Computed properties of NaCaLuF6 (P3)

NaCaLuF6 was modelled from NaCaYF6 (P3; itself a constructed crystal) by replacing Y by Lu.

Method
HSE06: hybrid DFT (VASP), gave the structure
r2SCAN: meta-GGA DFT (VASP), relaxed for itself
PET-MAD-S 1.6: machine-learned potential, relaxed for itself

Computing times, on virtual CPUs of a shared AMD EPYC server
Method | k-points | One run
HSE06 (VASP) | 3×3×5 | 13 min on 16 CPUs
r2SCAN (VASP) | 5×5×7 | 6.2 min on 2 CPUs
r2SCAN+rVV10 (VASP) | 5×5×7 | 17 min on 1 CPU
MVS (VASP) | 5×5×7 | 9.3 min on 1 CPU
DD-r2SCANH (VASP) | 3×3×4 | 6.7 min on 16 CPUs
PET-MAD-S 1.6 | n/a | under 1 s on 1 CPU
One run is the wall time to compute the 9-atom cell from scratch, at fixed geometry with those k-points, plus any analysis of its bands, orbitals and charges, which differs between methods. One run of DD-r2SCANH (VASP) leaves out the run for its permittivity. Semilocal runs correct the energies, forces and stresses of HSE06 (VASP) for a coarse k-mesh, and a single run's time leaves them out.

The HSE06 k-mesh is coarse, which can put its gap about 0.05 eV off.

Structure
The crystal is trigonal (P3). Its primitive cell in JSON:
{"lattice_angstrom": [[5.9746, 0.0, 0.0], [-2.9873, 5.1741, 0.0], [0.0, 0.0, 3.525]], "species": ["F", "F", "F", "F", "F", "F", "Na", "Ca", "Lu"], "fractional": [[0.317, 0.9327, 0.2631], [0.6157, 0.683, 0.2631], [0.0673, 0.3843, 0.2631], [0.9037, 0.5981, 0.7683], [0.6944, 0.0963, 0.7683], [0.4019, 0.3056, 0.7683], [0.0, 0.0, 0.9856], [0.3333, 0.6667, 0.7584], [0.6667, 0.3333, 0.2709]]}

Properties
Property | Method and value
Band gap (eV) | HSE06 gives 9.61, r2SCAN gives 8.09
Formation energy (eV/atom) | HSE06 gives −3.902, r2SCAN gives −4.079, PET-MAD-S 1.6 gives −4.084
Volume per atom (Å³) | HSE06 gives 12.11, r2SCAN gives 11.85, PET-MAD-S 1.6 gives 11.78
Bulk modulus (GPa) | PET-MAD-S 1.6 gives 87

The hybrid DD-r2SCANH in the program VASP disagrees on the band gap, giving 12.63 eV.

Stability
At 0 K, PET-MAD-S 1.6 finds no imaginary vibration in a supercell of 18 atoms.